Relaxed structures: Fm-3m Cu(111) on C2/c SrGeO3(10-1)

18 cells of Cu(111) on 1 of SrGeO3(10-1), with [10-1] along [010]; the film is strained by +2.6% and −4.5% in the plane and +0.8% along its normal. The learned potential PET-MAD placed the film on the substrate, for up to three pairs of terminations. DFT then relaxed up to 6 Å on each side of the interface, with the rest of the substrate held and the rest of the film rigid, and the same atoms of each slab alone.

The interface (Cu108Ge24O72Sr24), relaxed in r2SCAN+rVV10:
228
Lattice="7.2284 0 0 0 13.4565 0 0 0 44.8" pbc="T T F"
O 2.701 3.587 6.563
O 0.887 10.297 6.565
Sr 1.647 1.735 7.709
Sr 1.971 8.466 7.712
Ge 3.21 4.61 7.803
Ge 0.399 11.334 7.803
O 4.993 4.684 8.091
O 5.847 11.419 8.1
O 2.81 6.244 8.205
O 0.81 12.968 8.193
O 6.716 2.321 8.331
O 4.133 9.049 8.326
Ge 6.03 3.668 9.126
Ge 4.813 10.395 9.129
Sr 5.349 6.991 9.25
Sr 5.494 0.265 9.254
O 2.51 3.733 9.272
O 1.106 10.461 9.27
O 2.961 1.074 9.871
O 0.655 7.802 9.871
O 6.78 4.888 10.08
O 4.06 11.611 10.083
O 5.05 2.774 10.36
O 5.793 9.5 10.361
Ge 3.271 2.663 10.479
Ge 0.344 9.392 10.478
Sr 1.723 5.704 10.744
Sr 1.89 12.432 10.743
O 4.278 6.532 11.317
O 6.565 13.261 11.316
O 2.931 3.456 11.96
O 0.683 10.186 11.958
Sr 5.456 4.34 12.463
Sr 5.387 11.068 12.463
Ge 6.877 0.681 12.758
Ge 3.966 7.41 12.758
O 1.442 0.591 12.909
O 2.172 7.319 12.909
O 0.438 5.17 13.1
O 3.176 11.898 13.1
O 6.527 2.285 13.251
O 4.316 9.014 13.251
Sr 1.807 3.048 14.062
Ge 1.121 6.412 14.062
O 4.713 6.412 14.062
Sr 1.807 9.776 14.062
Ge 2.493 13.14 14.062
O 6.129 13.14 14.062
O 4.316 3.811 14.874
O 6.527 10.539 14.874
O 3.176 0.926 15.024
O 0.438 7.654 15.024
O 2.172 5.506 15.215
O 1.442 12.234 15.215
Ge 3.966 5.415 15.367
Ge 6.877 12.143 15.367
Sr 5.387 1.756 15.662
Sr 5.456 8.484 15.662
O 0.677 2.599 16.2
O 2.937 9.327 16.2
O 4.291 6.315 16.798
O 6.552 13.043 16.798
Sr 1.841 0.43 17.336
Sr 1.773 7.158 17.336
Ge 0.352 3.499 17.631
Ge 3.263 10.227 17.631
O 5.786 3.408 17.783
O 5.057 10.136 17.783
O 4.052 1.26 17.973
O 6.79 7.988 17.973
O 0.702 5.103 18.124
O 2.913 11.831 18.124
O 1.099 2.502 18.935
Ge 4.736 2.502 18.935
Sr 5.421 5.866 18.935
O 2.515 9.23 18.935
Ge 6.107 9.23 18.935
Sr 5.421 12.594 18.935
O 2.913 6.628 19.747
O 0.702 13.357 19.747
O 4.052 3.744 19.898
O 6.79 10.472 19.898
O 5.786 1.595 20.088
O 5.057 8.323 20.088
Ge 0.352 1.504 20.24
Ge 3.263 8.233 20.24
Sr 1.841 4.574 20.535
Sr 1.773 11.302 20.535
O 6.525 5.436 21.057
O 4.317 12.165 21.056
O 0.688 2.398 21.666
O 2.926 9.127 21.666
Sr 5.338 3.249 22.192
Sr 5.506 9.978 22.192
Ge 6.897 6.301 22.491
Ge 3.946 13.03 22.491
O 1.439 6.154 22.618
O 2.176 12.882 22.618
O 3.155 4.033 22.915
O 0.46 10.76 22.917
O 4.239 1.179 23.043
O 6.604 7.907 23.042
Sr 1.747 1.945 23.78
O 6.127 5.316 23.781
Sr 1.866 8.674 23.777
O 4.717 12.043 23.779
Ge 2.451 5.291 23.851
Ge 1.165 12.019 23.852
O 6.498 2.682 24.47
O 4.345 9.409 24.467
O 3.171 6.636 24.602
O 0.445 13.364 24.602
O 1.382 4.357 24.948
O 2.235 11.087 24.95
Ge 6.842 4.257 25.056
Ge 4.004 10.984 25.055
Sr 5.549 0.603 25.246
Sr 5.294 7.332 25.246
O 6.173 5.037 26.457
O 4.683 11.759 26.454
Cu 2.428 1.384 28.012
Cu 6.04 3.558 28.015
Cu 0.038 5.902 28.015
Cu 2.432 5.854 28.039
Cu 1.22 8.112 28.013
Cu 4.835 10.287 28.012
Cu 1.215 12.582 28.039
Cu 3.608 12.63 28.016
Cu 0.021 1.364 28.08
Cu 4.827 1.389 28.143
Cu 1.245 3.582 28.063
Cu 3.622 3.587 28.076
Cu 4.806 5.869 28.13
Cu 3.628 8.091 28.089
Cu 6.05 8.118 28.141
Cu 0.024 10.316 28.075
Cu 2.401 10.308 28.063
Cu 6.069 12.598 28.131
Cu 1.226 2.192 30.11
Cu 3.625 2.189 30.14
Cu 6.048 2.214 30.11
Cu 0.016 4.443 30.067
Cu 2.426 4.44 30.093
Cu 4.841 4.417 30.11
Cu 1.211 6.68 30.06
Cu 3.628 6.671 30.119
Cu 6.043 6.659 30.126
Cu 0.023 8.918 30.14
Cu 2.421 8.921 30.112
Cu 4.828 8.943 30.11
Cu 6.035 11.145 30.11
Cu 1.221 11.168 30.092
Cu 3.631 11.171 30.067
Cu 0.019 13.4 30.117
Cu 2.436 13.408 30.06
Cu 4.833 13.387 30.127
Cu 1.225 0.742 32.147
Cu 1.221 5.233 32.149
Cu 2.423 7.47 32.147
Cu 2.426 11.961 32.149
Cu 3.631 0.739 32.167
Cu 6.04 0.751 32.159
Cu 0.019 2.994 32.161
Cu 2.425 2.995 32.165
Cu 4.838 2.983 32.173
Cu 3.631 5.227 32.168
Cu 6.042 5.222 32.169
Cu 0.017 7.468 32.167
Cu 4.836 7.479 32.159
Cu 1.222 9.723 32.166
Cu 3.629 9.722 32.161
Cu 6.038 9.711 32.173
Cu 4.834 11.95 32.169
Cu 0.016 11.956 32.168
Cu 0.017 1.582 34.212
Cu 2.426 1.582 34.212
Cu 4.835 1.582 34.212
Cu 1.221 3.825 34.212
Cu 3.631 3.825 34.212
Cu 6.04 3.825 34.212
Cu 0.017 6.068 34.212
Cu 2.426 6.068 34.212
Cu 4.835 6.068 34.212
Cu 1.221 8.31 34.212
Cu 3.631 8.31 34.212
Cu 6.04 8.31 34.212
Cu 0.017 10.553 34.212
Cu 2.426 10.553 34.212
Cu 4.835 10.553 34.212
Cu 1.221 12.796 34.212
Cu 3.631 12.796 34.212
Cu 6.04 12.796 34.212
Cu 0.015 0.152 36.255
Cu 2.424 0.152 36.255
Cu 4.834 0.152 36.255
Cu 1.219 2.394 36.255
Cu 3.629 2.394 36.255
Cu 6.038 2.394 36.255
Cu 0.015 4.637 36.255
Cu 2.424 4.637 36.255
Cu 4.834 4.637 36.255
Cu 1.219 6.88 36.255
Cu 3.629 6.88 36.255
Cu 6.038 6.88 36.255
Cu 0.015 9.123 36.255
Cu 2.424 9.123 36.255
Cu 4.834 9.123 36.255
Cu 1.219 11.365 36.255
Cu 3.629 11.365 36.255
Cu 6.038 11.365 36.255
Cu 1.221 0.962 38.294
Cu 3.63 0.962 38.294
Cu 6.04 0.962 38.294
Cu 0.016 3.205 38.294
Cu 2.426 3.205 38.294
Cu 4.835 3.205 38.294
Cu 1.221 5.447 38.294
Cu 3.63 5.447 38.294
Cu 6.04 5.447 38.294
Cu 0.016 7.69 38.294
Cu 2.426 7.69 38.294
Cu 4.835 7.69 38.294
Cu 1.221 9.933 38.294
Cu 3.63 9.933 38.294
Cu 6.04 9.933 38.294
Cu 0.016 12.176 38.294
Cu 2.426 12.176 38.294
Cu 4.835 12.176 38.294

The strained slab of Fm-3m Cu(111) alone (Cu108), relaxed in r2SCAN+rVV10:
108
Lattice="7.2284 0 0 0 13.4565 0 0 0 24" pbc="T T F"
Cu 0.019 1.354 6.885
Cu 2.428 1.355 6.884
Cu 4.838 1.353 6.886
Cu 1.223 3.598 6.883
Cu 3.633 3.596 6.885
Cu 6.042 3.596 6.886
Cu 0.018 5.84 6.884
Cu 2.428 5.84 6.884
Cu 4.837 5.838 6.886
Cu 1.223 8.083 6.884
Cu 3.632 8.082 6.885
Cu 6.042 8.081 6.886
Cu 0.019 10.324 6.885
Cu 2.428 10.326 6.884
Cu 4.838 10.325 6.886
Cu 1.224 12.568 6.884
Cu 3.633 12.568 6.885
Cu 6.043 12.567 6.886
Cu 1.223 2.179 8.92
Cu 3.632 2.177 8.921
Cu 6.042 2.177 8.921
Cu 0.018 4.42 8.921
Cu 2.428 4.421 8.92
Cu 4.837 4.419 8.922
Cu 1.222 6.664 8.92
Cu 3.632 6.663 8.921
Cu 6.041 6.662 8.922
Cu 0.017 8.905 8.921
Cu 2.427 8.907 8.92
Cu 4.836 8.905 8.921
Cu 1.223 11.149 8.92
Cu 3.632 11.149 8.921
Cu 6.042 11.147 8.922
Cu 0.018 13.391 8.921
Cu 2.428 13.392 8.92
Cu 4.837 13.39 8.922
Cu 1.222 0.736 10.975
Cu 3.632 0.735 10.976
Cu 6.042 0.735 10.976
Cu 0.018 2.978 10.975
Cu 2.427 2.978 10.975
Cu 4.837 2.977 10.976
Cu 1.223 5.221 10.975
Cu 3.632 5.221 10.976
Cu 6.042 5.22 10.976
Cu 0.018 7.463 10.976
Cu 2.427 7.464 10.975
Cu 4.837 7.463 10.976
Cu 1.222 9.707 10.975
Cu 3.632 9.706 10.975
Cu 6.041 9.705 10.976
Cu 0.018 11.949 10.976
Cu 2.427 11.949 10.975
Cu 4.836 11.948 10.976
Cu 0.017 1.571 13.024
Cu 2.427 1.571 13.024
Cu 4.836 1.571 13.024
Cu 1.222 3.813 13.024
Cu 3.632 3.813 13.024
Cu 6.041 3.813 13.024
Cu 0.017 6.056 13.024
Cu 2.427 6.056 13.024
Cu 4.836 6.056 13.024
Cu 1.222 8.299 13.024
Cu 3.632 8.299 13.024
Cu 6.041 8.299 13.024
Cu 0.017 10.542 13.024
Cu 2.427 10.542 13.024
Cu 4.836 10.542 13.024
Cu 1.222 12.784 13.024
Cu 3.632 12.784 13.024
Cu 6.041 12.784 13.024
Cu 0.015 0.14 15.067
Cu 2.425 0.14 15.067
Cu 4.834 0.14 15.067
Cu 1.22 2.383 15.067
Cu 3.63 2.383 15.067
Cu 6.039 2.383 15.067
Cu 0.015 4.626 15.067
Cu 2.425 4.626 15.067
Cu 4.834 4.626 15.067
Cu 1.22 6.868 15.067
Cu 3.63 6.868 15.067
Cu 6.039 6.868 15.067
Cu 0.015 9.111 15.067
Cu 2.425 9.111 15.067
Cu 4.834 9.111 15.067
Cu 1.22 11.354 15.067
Cu 3.63 11.354 15.067
Cu 6.039 11.354 15.067
Cu 1.222 0.95 17.106
Cu 3.631 0.95 17.106
Cu 6.04 0.95 17.106
Cu 0.017 3.193 17.106
Cu 2.426 3.193 17.106
Cu 4.836 3.193 17.106
Cu 1.222 5.436 17.106
Cu 3.631 5.436 17.106
Cu 6.04 5.436 17.106
Cu 0.017 7.679 17.106
Cu 2.426 7.679 17.106
Cu 4.836 7.679 17.106
Cu 1.222 9.921 17.106
Cu 3.631 9.921 17.106
Cu 6.04 9.921 17.106
Cu 0.017 12.164 17.106
Cu 2.426 12.164 17.106
Cu 4.836 12.164 17.106
